Relaxed structures from a DFT study of N on O's site next to a vacancy of O in HfO2 (Pca21)

They can include metastable forms and reference structures, such as a clean host or a free molecule. Learned potentials proposed many of the starting structures, and made any amorphous part.

A periodic cell (Hf48NO94, charge +1), relaxed in HSE06:
143
Lattice="-5.245 -10.0681 5.0615 -5.245 5.0341 -10.1229 5.245 -5.0341 -10.1229" pbc="T T T"
Hf -0.12 -1.124 -17.641
O -1.415 -4.832 -16.435
O -1.482 0.145 -16.413
O -0.695 -2.144 -15.853
Hf -2.462 -6.222 -15.178
Hf 0.166 -3.855 -15.164
Hf -2.495 -1.22 -15.157
O -3.841 -5.218 -13.915
O -1.216 -4.871 -13.905
O -3.858 -0.203 -13.9
O -1.269 0.124 -13.866
O -4.474 -7.886 -13.407
O -1.927 -7.215 -13.365
O -4.534 -2.878 -13.358
O -1.919 -2.214 -13.354
O 0.692 -2.899 -13.335
Hf -2.753 -9.019 -12.822
Hf -5.395 -6.237 -12.675
Hf 2.465 -3.856 -12.652
Hf -0.186 -6.218 -12.64
Hf -2.79 -3.88 -12.646
Hf -0.171 -1.215 -12.61
Hf -2.813 1.154 -12.637
N -3.967 -9.947 -11.361
O -1.355 -9.853 -11.448
O 1.217 -5.246 -11.368
O -1.345 -4.792 -11.361
O 3.838 -4.845 -11.37
O -4.041 -0.205 -11.369
O -1.421 0.176 -11.37
O -3.943 -5.352 -11.343
O -5.864 -7.254 -10.894
O -0.928 -7.267 -10.853
O -3.345 2.158 -10.859
O -3.317 -2.904 -10.828
O 1.93 -2.854 -10.845
O -5.952 -2.184 -10.836
O -0.696 -2.155 -10.793
Hf -2.496 -11.156 -10.161
Hf -5.24 -8.987 -10.056
Hf 0.164 -8.901 -10.141
Hf 2.809 -6.215 -10.089
Hf -5.061 -3.857 -10.114
Hf 0.23 -3.831 -10.119
Hf -2.463 -1.174 -10.099
Hf -5.086 1.179 -10.099
Hf -2.351 -6.015 -9.999
O -1.262 -9.847 -8.886
O -6.43 -4.873 -8.868
O -3.895 -10.286 -8.795
O -3.814 -5.15 -8.809
O 1.42 -5.212 -8.837
O -1.192 -4.812 -8.841
O 4.062 -4.838 -8.822
O -3.841 -0.168 -8.843
O -6.476 0.19 -8.85
O -1.216 0.187 -8.849
O -4.409 -7.806 -8.532
O -7.098 -7.269 -8.36
O -1.935 -12.227 -8.315
O 0.701 -7.888 -8.329
O -1.896 -7.178 -8.303
O 3.34 -7.202 -8.29
O 0.72 -2.852 -8.298
O -4.55 -2.833 -8.31
O -7.167 -2.169 -8.309
O -1.923 -2.153 -8.288
O -4.544 2.195 -8.301
Hf -0.195 -11.245 -7.612
Hf -2.801 -8.892 -7.595
Hf 2.448 -8.895 -7.598
Hf -5.383 -6.212 -7.609
Hf -8.036 -3.862 -7.597
Hf 2.457 -3.855 -7.577
Hf -5.424 -1.155 -7.575
Hf -0.164 -1.163 -7.581
Hf -2.802 1.202 -7.58
Hf -0.147 -6.223 -7.546
Hf -2.802 -3.799 -7.526
O -9.277 -5.228 -6.355
O -6.645 -4.865 -6.361
O 1.209 -10.273 -6.332
O -4.032 -10.241 -6.309
O -1.407 -9.872 -6.341
O -4.041 -5.21 -6.311
O 1.194 -5.215 -6.301
O -1.419 -4.846 -6.318
O -4.029 -0.168 -6.313
O -1.404 0.209 -6.317
O -5.947 -7.246 -5.851
O -0.7 -12.235 -5.793
O -3.353 -7.87 -5.835
O 1.9 -7.91 -5.794
O -0.704 -7.21 -5.765
O -8.558 -2.891 -5.779
O 1.937 -2.86 -5.771
O -3.34 -2.84 -5.756
O -5.957 -2.168 -5.78
O -0.708 -2.169 -5.783
O -3.359 2.232 -5.799
Hf 0.163 -13.93 -5.078
Hf -2.44 -11.23 -5.06
Hf 0.166 -8.913 -5.059
Hf -7.678 -6.248 -5.119
Hf -2.458 -6.209 -5.055
Hf -5.076 -3.851 -5.06
Hf -5.081 -8.909 -5.046
Hf 0.163 -3.851 -5.046
Hf -2.445 -1.147 -5.049
O -9.075 -5.275 -3.868
O -6.449 -4.893 -3.852
O -3.827 -10.258 -3.793
O -1.215 -9.888 -3.805
O -3.831 -5.215 -3.792
O -1.218 -4.843 -3.789
O -3.835 -0.19 -3.788
O -1.206 0.191 -3.789
O -1.893 -12.25 -3.262
O -4.518 -7.902 -3.265
O -7.142 -7.214 -3.288
O -1.915 -7.214 -3.255
O 0.718 -2.858 -3.252
O -1.919 -2.173 -3.258
O -4.56 -2.872 -3.234
Hf -2.779 -8.905 -2.522
Hf -5.393 -6.226 -2.525
Hf -0.179 -6.216 -2.522
Hf -2.792 -3.857 -2.524
Hf -0.174 -1.18 -2.528
O -4.016 -10.254 -1.268
O -1.363 -9.899 -1.272
O -4.012 -5.228 -1.265
O -1.413 -4.846 -1.255
O -3.327 -7.898 -0.726
O -5.964 -7.189 -0.728
O -3.386 -2.832 -0.725
O -0.725 -2.187 -0.733
Hf -2.427 -11.247 -0.001
Hf -5.076 -8.877 -0.002
Hf -2.456 -6.212 0.007
O -3.81 -10.264 1.246
O -3.868 -5.219 1.252
O -4.544 -7.899 1.81

A periodic cell (Hf48NO94, net moment 1 μB), relaxed in HSE06:
143
Lattice="-5.245 -10.0681 5.0615 -5.245 5.0341 -10.1229 5.245 -5.0341 -10.1229" pbc="T T T"
Hf -0.119 -1.123 -17.654
O -1.414 -4.846 -16.441
O -1.458 0.167 -16.425
O -0.708 -2.167 -15.873
Hf -2.459 -6.219 -15.17
Hf 0.17 -3.856 -15.17
Hf -2.473 -1.199 -15.169
O -3.84 -5.214 -13.916
O -1.216 -4.849 -13.912
O -3.846 -0.193 -13.909
O -1.236 0.158 -13.895
O -4.502 -7.887 -13.403
O -4.539 -2.866 -13.365
O -1.922 -2.183 -13.355
O -1.925 -7.192 -13.35
O 0.692 -2.884 -13.344
Hf -2.786 -8.978 -12.728
Hf -5.396 -6.232 -12.657
Hf -2.791 -3.864 -12.651
Hf -0.18 -6.213 -12.646
Hf 2.457 -3.853 -12.649
Hf -0.168 -1.192 -12.624
Hf -2.802 1.166 -12.644
N -3.988 -10.092 -11.374
O -1.354 -9.837 -11.414
O -3.988 -5.277 -11.367
O 1.214 -5.232 -11.376
O -1.384 -4.815 -11.376
O 3.839 -4.846 -11.379
O -4.035 -0.193 -11.375
O -1.414 0.185 -11.378
O -5.886 -7.227 -10.858
O -0.785 -7.217 -10.836
O -3.326 -2.877 -10.833
O 1.922 -2.861 -10.833
O -5.951 -2.177 -10.838
O -0.702 -2.162 -10.812
O -3.333 2.166 -10.849
Hf -2.491 -11.172 -10.159
Hf -5.143 -8.956 -10.082
Hf 0.171 -8.897 -10.128
Hf 2.806 -6.215 -10.096
Hf -2.413 -6.126 -10.085
Hf -5.068 -3.859 -10.117
Hf 0.194 -3.851 -10.118
Hf -2.458 -1.172 -10.107
Hf -5.079 1.184 -10.101
O -1.239 -9.864 -8.871
O -6.449 -4.855 -8.863
O -1.215 -4.845 -8.859
O -6.464 0.187 -8.852
O -1.214 0.188 -8.851
O -3.861 -10.277 -8.8
O -3.831 -5.197 -8.84
O 1.41 -5.22 -8.847
O 4.047 -4.835 -8.836
O -3.837 -0.177 -8.846
O -4.503 -7.872 -8.358
O -1.93 -12.233 -8.303
O 0.696 -7.895 -8.312
O -7.143 -7.226 -8.327
O -1.921 -7.194 -8.315
O 3.325 -7.207 -8.304
O -4.546 -2.852 -8.309
O 0.707 -2.862 -8.3
O -7.164 -2.17 -8.309
O -1.921 -2.166 -8.298
O -4.539 2.188 -8.3
Hf -0.191 -11.245 -7.602
Hf -2.798 -8.89 -7.589
Hf 2.452 -8.89 -7.59
Hf -5.403 -6.21 -7.595
Hf -0.167 -6.216 -7.575
Hf -8.039 -3.861 -7.598
Hf 2.454 -3.863 -7.583
Hf -2.799 -3.838 -7.565
Hf -5.421 -1.166 -7.578
Hf -0.168 -1.17 -7.583
Hf -2.8 1.196 -7.577
O -9.275 -5.225 -6.354
O -4.033 -10.252 -6.303
O 1.206 -10.266 -6.327
O -1.409 -9.877 -6.329
O -4.034 -5.218 -6.32
O 1.197 -5.221 -6.315
O -6.649 -4.85 -6.342
O -1.415 -4.845 -6.324
O -4.031 -0.182 -6.319
O -1.406 0.196 -6.322
O -0.705 -12.237 -5.783
O -3.333 -7.889 -5.787
O 1.907 -7.906 -5.782
O -5.945 -7.219 -5.804
O -0.708 -7.208 -5.777
O -8.566 -2.875 -5.786
O -3.333 -2.854 -5.773
O 1.93 -2.861 -5.774
O -5.952 -2.17 -5.774
O -0.705 -2.169 -5.779
O -3.337 2.188 -5.774
Hf 0.167 -13.932 -5.074
Hf -2.446 -11.238 -5.053
Hf 0.165 -8.906 -5.059
Hf -7.687 -6.225 -5.091
Hf -2.453 -6.21 -5.054
Hf -5.074 -3.856 -5.058
Hf 0.168 -3.856 -5.053
Hf -2.451 -1.162 -5.054
Hf -5.075 -8.899 -5.047
O -9.081 -5.243 -3.859
O -3.831 -10.258 -3.787
O -1.212 -9.887 -3.796
O -3.834 -5.218 -3.794
O -6.459 -4.864 -3.821
O -1.214 -4.845 -3.793
O -3.835 -0.191 -3.791
O -1.211 0.19 -3.794
O -7.153 -7.204 -3.266
O 0.71 -2.861 -3.251
O -1.918 -2.173 -3.256
O -1.907 -12.244 -3.243
O -4.529 -7.899 -3.249
O -1.916 -7.207 -3.247
O -4.548 -2.868 -3.242
Hf -2.784 -8.9 -2.521
Hf -5.404 -6.213 -2.524
Hf -0.172 -6.209 -2.521
Hf -2.791 -3.857 -2.523
Hf -0.173 -1.176 -2.533
O -4.025 -10.253 -1.266
O -1.385 -9.89 -1.266
O -4.011 -5.229 -1.265
O -1.407 -4.843 -1.259
O -3.326 -7.898 -0.718
O -5.962 -7.19 -0.731
O -3.35 -2.849 -0.721
O -0.711 -2.177 -0.729
Hf -2.437 -11.245 0.002
Hf -5.081 -8.879 -0.002
Hf -2.452 -6.207 0.006
O -3.826 -10.259 1.248
O -3.849 -5.218 1.26
O -4.543 -7.897 1.807

A periodic cell (Hf48NO94, charge -1), relaxed in HSE06:
143
Lattice="-5.245 -10.0681 5.0615 -5.245 5.0341 -10.1229 5.245 -5.0341 -10.1229" pbc="T T T"
Hf -0.132 -1.14 -17.658
O -1.415 -4.867 -16.444
O -1.444 0.172 -16.441
O -0.739 -2.213 -15.902
Hf -2.453 -6.228 -15.16
Hf 0.176 -3.865 -15.181
Hf -2.45 -1.186 -15.177
O -3.838 -5.217 -13.918
O -1.214 -4.843 -13.911
O -3.823 -0.18 -13.911
O -1.171 0.156 -13.917
O -4.534 -7.883 -13.396
O -1.911 -7.207 -13.358
O -4.545 -2.858 -13.371
O 0.708 -2.844 -13.384
O -1.934 -2.175 -13.357
Hf -2.826 -8.935 -12.598
Hf -5.414 -6.221 -12.64
Hf -0.177 -6.215 -12.644
Hf -2.801 -3.863 -12.646
Hf 2.453 -3.852 -12.647
Hf -0.184 -1.189 -12.641
Hf -2.788 1.177 -12.643
O -1.35 -9.843 -11.385
O -4.04 -5.195 -11.388
O 1.216 -5.216 -11.383
O -1.406 -4.83 -11.382
O 3.84 -4.845 -11.386
O -4.031 -0.182 -11.379
O -1.409 0.19 -11.383
N -4.005 -10.271 -11.311
O -3.336 -7.819 -10.861
O -5.955 -7.198 -10.853
O -0.687 -7.181 -10.816
O -3.328 -2.853 -10.831
O 1.915 -2.864 -10.831
O -5.947 -2.164 -10.836
O -0.699 -2.161 -10.811
O -3.325 2.172 -10.838
Hf -2.501 -11.187 -10.133
Hf -5.035 -8.919 -10.112
Hf 0.177 -8.892 -10.122
Hf -2.444 -6.191 -10.114
Hf 2.804 -6.212 -10.102
Hf -5.079 -3.855 -10.115
Hf 0.175 -3.862 -10.11
Hf -2.455 -1.167 -10.106
Hf -5.074 1.186 -10.101
O -1.237 -9.867 -8.857
O -3.84 -5.223 -8.852
O 1.408 -5.224 -8.85
O -6.458 -4.854 -8.857
O -6.46 0.181 -8.853
O -1.21 0.192 -8.857
O -1.212 -4.825 -8.842
O 4.034 -4.838 -8.847
O -3.838 -0.184 -8.848
O -1.953 -12.207 -8.261
O -4.523 -7.921 -8.28
O 0.696 -7.902 -8.299
O -7.154 -7.216 -8.317
O -1.918 -7.184 -8.308
O 3.319 -7.217 -8.32
O -4.543 -2.865 -8.303
O 0.702 -2.864 -8.3
O -7.165 -2.18 -8.316
O -1.929 -2.163 -8.294
O -4.538 2.175 -8.296
Hf -0.185 -11.242 -7.592
Hf -2.783 -8.906 -7.63
Hf 2.454 -8.89 -7.581
Hf -5.409 -6.22 -7.59
Hf -0.174 -6.21 -7.582
Hf -8.042 -3.865 -7.594
Hf -2.795 -3.86 -7.578
Hf 2.456 -3.862 -7.583
Hf -5.422 -1.178 -7.582
Hf -0.173 -1.173 -7.593
Hf -2.796 1.187 -7.571
O -4.017 -10.258 -6.394
O 1.209 -10.264 -6.324
O -1.398 -9.877 -6.322
O -9.273 -5.226 -6.337
O -4.035 -5.228 -6.322
O 1.201 -5.221 -6.318
O -6.653 -4.851 -6.331
O -1.415 -4.847 -6.317
O -4.032 -0.208 -6.323
O -1.404 0.182 -6.327
O -0.701 -12.241 -5.777
O -3.327 -7.907 -5.755
O 1.905 -7.9 -5.779
O -5.952 -7.211 -5.785
O -0.705 -7.203 -5.771
O -8.57 -2.868 -5.793
O -3.326 -2.869 -5.768
O 1.912 -2.861 -5.777
O -5.95 -2.183 -5.776
O -0.706 -2.171 -5.777
O -3.312 2.129 -5.746
Hf 0.174 -13.932 -5.056
Hf -2.441 -11.244 -5.071
Hf -5.063 -8.897 -5.077
Hf 0.167 -8.903 -5.061
Hf -7.693 -6.205 -5.053
Hf -2.453 -6.223 -5.054
Hf 0.17 -3.857 -5.054
Hf -2.455 -1.172 -5.057
Hf -5.079 -3.868 -5.047
O -3.84 -10.261 -3.826
O -1.216 -9.883 -3.791
O -9.085 -5.22 -3.816
O -3.83 -5.223 -3.792
O -6.455 -4.864 -3.796
O -1.206 -4.847 -3.788
O -3.839 -0.192 -3.787
O -1.219 0.199 -3.797
O -1.924 -12.236 -3.251
O -1.913 -2.171 -3.252
O -4.543 -7.903 -3.25
O -7.161 -7.206 -3.245
O -1.918 -7.201 -3.235
O -4.536 -2.868 -3.242
O 0.709 -2.859 -3.244
Hf -2.796 -8.898 -2.537
Hf -5.413 -6.212 -2.516
Hf -0.165 -6.206 -2.52
Hf -2.787 -3.861 -2.525
Hf -0.172 -1.169 -2.532
O -4.03 -10.254 -1.281
O -1.413 -9.867 -1.264
O -4.008 -5.228 -1.264
O -1.402 -4.839 -1.258
O -3.327 -7.897 -0.722
O -5.954 -7.196 -0.716
O -3.324 -2.861 -0.72
O -0.701 -2.169 -0.724
Hf -2.442 -11.247 -0.005
Hf -5.08 -8.883 -0.007
Hf -2.452 -6.206 0.002
O -3.839 -10.257 1.255
O -3.842 -5.22 1.265
O -4.549 -7.897 1.807

A periodic cell (Hf48NO94, charge +1), relaxed in DD-r2SCAN (21.2% exact exchange):
143
Lattice="-5.2256 -10.0338 5.043 -5.2256 5.0169 -10.086 5.2256 -5.0169 -10.086" pbc="T T T"
Hf -0.12 -1.119 -17.579
O -1.401 -4.809 -16.377
O -1.472 0.149 -16.356
O -0.685 -2.13 -15.785
Hf -2.453 -6.199 -15.126
Hf 0.166 -3.843 -15.111
Hf -2.487 -1.214 -15.103
O -3.832 -5.204 -13.868
O -1.218 -4.848 -13.856
O -3.85 -0.208 -13.852
O -1.27 0.128 -13.818
O -4.462 -7.862 -13.355
O -1.925 -7.182 -13.307
O -4.524 -2.875 -13.298
O 0.684 -2.897 -13.276
O -1.918 -2.199 -13.295
Hf -2.741 -8.985 -12.776
Hf -5.375 -6.213 -12.631
Hf -0.183 -6.195 -12.598
Hf -2.779 -3.87 -12.601
Hf 2.456 -3.845 -12.607
Hf -0.17 -1.21 -12.565
Hf -2.801 1.148 -12.592
O -1.342 -9.815 -11.409
N -3.947 -9.911 -11.319
O -3.924 -5.338 -11.307
O 1.219 -5.234 -11.328
O -1.336 -4.776 -11.322
O 3.831 -4.824 -11.332
O -4.018 -0.211 -11.33
O -1.408 0.18 -11.331
O -5.839 -7.222 -10.847
O -0.917 -7.24 -10.805
O -3.298 -2.901 -10.778
O 1.929 -2.853 -10.795
O -5.924 -2.169 -10.786
O -3.325 2.143 -10.808
O -0.688 -2.142 -10.744
Hf -2.486 -11.118 -10.123
Hf 0.165 -8.874 -10.106
Hf 2.799 -6.192 -10.054
Hf -5.044 -3.845 -10.079
Hf 0.227 -3.821 -10.083
Hf -2.455 -1.17 -10.064
Hf -5.068 1.173 -10.064
Hf -5.221 -8.955 -10.02
Hf -2.346 -5.998 -9.966
O -1.262 -9.808 -8.856
O -3.886 -10.257 -8.764
O 1.407 -5.201 -8.807
O -3.807 -5.139 -8.781
O -6.415 -4.85 -8.838
O -1.197 -4.79 -8.811
O 4.04 -4.815 -8.793
O -3.834 -0.174 -8.813
O -6.458 0.195 -8.82
O -1.219 0.191 -8.818
O -4.395 -7.784 -8.492
O -1.933 -12.179 -8.274
O 0.694 -7.869 -8.289
O -7.076 -7.238 -8.321
O -1.894 -7.148 -8.263
O 0.71 -2.85 -8.258
O -4.538 -2.831 -8.269
O -7.146 -2.154 -8.268
O -4.533 2.181 -8.261
O 3.323 -7.169 -8.249
O -1.921 -2.138 -8.248
Hf -0.191 -11.206 -7.586
Hf -2.789 -8.865 -7.567
Hf 2.441 -8.866 -7.572
Hf -5.363 -6.188 -7.583
Hf -8.004 -3.851 -7.572
Hf 2.448 -3.845 -7.551
Hf -0.163 -1.158 -7.555
Hf -2.79 1.195 -7.554
Hf -0.145 -6.2 -7.521
Hf -2.79 -3.79 -7.503
Hf -5.402 -1.149 -7.549
O -4.01 -10.213 -6.287
O 1.213 -10.243 -6.312
O -1.394 -9.834 -6.32
O -9.233 -5.217 -6.333
O -4.017 -5.199 -6.291
O 1.197 -5.203 -6.279
O -6.612 -4.843 -6.34
O -1.406 -4.824 -6.297
O -4.006 -0.173 -6.292
O -1.391 0.214 -6.297
O -0.691 -12.187 -5.762
O -3.334 -7.852 -5.802
O 1.9 -7.891 -5.763
O -5.919 -7.215 -5.821
O -0.699 -2.154 -5.752
O -3.34 2.217 -5.768
O -0.695 -7.179 -5.735
O -8.518 -2.889 -5.748
O 1.935 -2.858 -5.741
O -3.32 -2.839 -5.726
O -5.927 -2.153 -5.749
Hf 0.164 -13.885 -5.061
Hf -7.651 -6.224 -5.101
Hf -2.432 -11.191 -5.043
Hf -5.062 -8.881 -5.028
Hf 0.166 -8.884 -5.042
Hf -2.449 -6.186 -5.038
Hf -5.056 -3.841 -5.044
Hf 0.162 -3.84 -5.029
Hf -2.437 -1.143 -5.033
O -9.048 -5.261 -3.852
O -3.82 -10.23 -3.78
O -1.217 -9.848 -3.793
O -3.823 -5.203 -3.781
O -6.429 -4.872 -3.842
O -1.22 -4.822 -3.777
O -3.828 -0.196 -3.776
O -1.209 0.196 -3.778
O -7.12 -7.182 -3.266
O -1.893 -12.201 -3.24
O -4.508 -7.883 -3.242
O -1.914 -7.182 -3.233
O -4.548 -2.87 -3.213
O 0.71 -2.855 -3.229
O -1.916 -2.158 -3.236
Hf -2.768 -8.876 -2.514
Hf -5.372 -6.203 -2.518
Hf -0.177 -6.193 -2.514
Hf -2.78 -3.845 -2.517
Hf -0.171 -1.173 -2.522
O -3.993 -10.225 -1.264
O -1.351 -9.859 -1.269
O -3.989 -5.216 -1.263
O -1.4 -4.824 -1.253
O -3.308 -7.879 -0.712
O -5.935 -7.157 -0.714
O -3.366 -2.829 -0.713
O -0.715 -2.172 -0.721
Hf -2.419 -11.207 -0.004
Hf -5.057 -8.849 -0.003
Hf -2.446 -6.189 0.005
O -3.803 -10.236 1.24
O -3.859 -5.207 1.245
O -4.532 -7.881 1.815

A periodic cell (Hf48NO94, net moment 1 μB), relaxed in DD-r2SCAN (21.2% exact exchange):
143
Lattice="-5.2256 -10.0338 5.043 -5.2256 5.0169 -10.086 5.2256 -5.0169 -10.086" pbc="T T T"
Hf -0.12 -1.118 -17.592
O -1.4 -4.823 -16.384
O -1.448 0.171 -16.367
O -0.699 -2.153 -15.805
Hf -2.45 -6.195 -15.117
Hf 0.169 -3.845 -15.117
Hf -2.464 -1.192 -15.116
O -3.832 -5.201 -13.869
O -1.219 -4.827 -13.864
O -3.838 -0.198 -13.861
O -1.237 0.163 -13.847
O -4.49 -7.863 -13.348
O -1.923 -7.16 -13.291
O -4.529 -2.863 -13.306
O 0.684 -2.882 -13.286
O -1.921 -2.168 -13.295
Hf -2.774 -8.946 -12.683
Hf -5.377 -6.207 -12.615
Hf -0.177 -6.19 -12.603
Hf -2.78 -3.853 -12.606
Hf 2.448 -3.843 -12.604
Hf -0.167 -1.187 -12.579
Hf -2.79 1.16 -12.599
O -1.341 -9.799 -11.376
N -3.969 -10.058 -11.333
O -3.969 -5.261 -11.332
O 1.217 -5.22 -11.336
O -1.374 -4.798 -11.338
O 3.833 -4.824 -11.341
O -4.012 -0.198 -11.336
O -1.401 0.19 -11.339
O -5.861 -7.194 -10.81
O -0.773 -7.187 -10.786
O -3.307 -2.874 -10.784
O 1.92 -2.86 -10.783
O -5.922 -2.162 -10.789
O -0.694 -2.15 -10.763
O -3.314 2.151 -10.799
Hf -2.48 -11.135 -10.121
Hf 0.172 -8.869 -10.092
Hf 2.796 -6.191 -10.062
Hf -2.409 -6.111 -10.053
Hf -5.051 -3.848 -10.083
Hf 0.191 -3.842 -10.082
Hf -2.449 -1.167 -10.072
Hf -5.06 1.178 -10.066
Hf -5.123 -8.924 -10.046
O -3.852 -10.247 -8.769
O -1.239 -9.826 -8.841
O -3.824 -5.187 -8.813
O 1.397 -5.209 -8.817
O -6.433 -4.833 -8.834
O -1.219 -4.823 -8.828
O 4.025 -4.812 -8.807
O -3.83 -0.182 -8.816
O -6.446 0.192 -8.822
O -1.218 0.192 -8.821
O -1.927 -12.185 -8.261
O -4.493 -7.853 -8.314
O 0.689 -7.876 -8.271
O -7.122 -7.195 -8.288
O -1.92 -7.165 -8.275
O 3.309 -7.174 -8.263
O -4.535 -2.851 -8.269
O 0.697 -2.861 -8.26
O -7.142 -2.156 -8.269
O -1.92 -2.152 -8.258
O -4.528 2.174 -8.26
Hf -0.187 -11.205 -7.575
Hf -2.786 -8.863 -7.56
Hf 2.445 -8.861 -7.563
Hf -5.383 -6.186 -7.569
Hf 2.445 -3.852 -7.557
Hf -8.008 -3.85 -7.573
Hf -5.399 -1.161 -7.553
Hf -0.166 -1.164 -7.558
Hf -2.788 1.189 -7.552
Hf -0.166 -6.193 -7.55
Hf -2.787 -3.829 -7.542
O -4.011 -10.223 -6.281
O 1.21 -10.236 -6.307
O -1.396 -9.839 -6.308
O -9.232 -5.213 -6.333
O -4.011 -5.207 -6.3
O 1.2 -5.209 -6.295
O -6.616 -4.828 -6.322
O -1.402 -4.823 -6.304
O -4.008 -0.187 -6.298
O -1.393 0.201 -6.302
O -0.696 -12.188 -5.751
O -3.314 -7.871 -5.753
O 1.907 -7.886 -5.75
O -5.917 -7.188 -5.773
O -8.526 -2.872 -5.756
O -0.699 -7.177 -5.746
O -3.313 -2.853 -5.743
O 1.928 -2.859 -5.743
O -5.923 -2.155 -5.742
O -0.696 -2.154 -5.747
O -3.317 2.174 -5.743
Hf 0.167 -13.886 -5.058
Hf -7.659 -6.201 -5.074
Hf -2.439 -11.199 -5.037
Hf -5.057 -8.871 -5.03
Hf 0.165 -8.877 -5.043
Hf -2.444 -6.187 -5.037
Hf -5.055 -3.845 -5.042
Hf 0.166 -3.845 -5.037
Hf -2.443 -1.157 -5.038
O -3.825 -10.23 -3.775
O -1.216 -9.846 -3.785
O -9.054 -5.23 -3.845
O -3.827 -5.206 -3.783
O -6.441 -4.843 -3.811
O -1.217 -4.823 -3.781
O -3.828 -0.196 -3.779
O -1.214 0.195 -3.783
O -1.907 -12.194 -3.221
O -4.519 -7.88 -3.226
O -7.132 -7.172 -3.244
O -1.915 -7.175 -3.225
O -4.536 -2.866 -3.221
O 0.701 -2.859 -3.228
O -1.917 -2.159 -3.234
Hf -2.774 -8.871 -2.514
Hf -5.383 -6.189 -2.517
Hf -0.171 -6.186 -2.514
Hf -2.779 -3.846 -2.516
Hf -0.171 -1.17 -2.526
O -4.002 -10.224 -1.264
O -1.373 -9.851 -1.264
O -3.988 -5.217 -1.263
O -1.393 -4.821 -1.256
O -3.307 -7.879 -0.704
O -5.933 -7.159 -0.717
O -3.329 -2.847 -0.708
O -0.701 -2.162 -0.716
Hf -2.429 -11.205 -0.002
Hf -5.062 -8.851 -0.004
Hf -2.443 -6.185 0.004
O -3.82 -10.231 1.242
O -3.841 -5.207 1.254
O -4.532 -7.878 1.812
